Relaxed crystal structures

Ta3Ir (Pm-3n), relaxed in PBE:
{"group": "Pm-3n", "cell": {"a": 5.167}, "sites": [["Ta", "6c", 0.25, 0, 0.5], ["Ir", "2a", 0, 0, 0]]}

V3Os (Pm-3n), relaxed in PBE:
{"group": "Pm-3n", "cell": {"a": 4.782}, "sites": [["V", "6c", 0.25, 0, 0.5], ["Os", "2a", 0, 0, 0]]}

Mo3Ir (Pm-3n), relaxed in PBE:
{"group": "Pm-3n", "cell": {"a": 4.989}, "sites": [["Mo", "6c", 0.25, 0, 0.5], ["Ir", "2a", 0, 0, 0]]}

TaIr3 (Pm-3n), relaxed in PBE:
{"group": "Pm-3n", "cell": {"a": 5.021}, "sites": [["Ir", "6c", 0.25, 0, 0.5], ["Ta", "2a", 0, 0, 0]]}

TaRe3 (Pm-3n), relaxed in PBE:
{"group": "Pm-3n", "cell": {"a": 5.039}, "sites": [["Re", "6c", 0.25, 0, 0.5], ["Ta", "2a", 0, 0, 0]]}
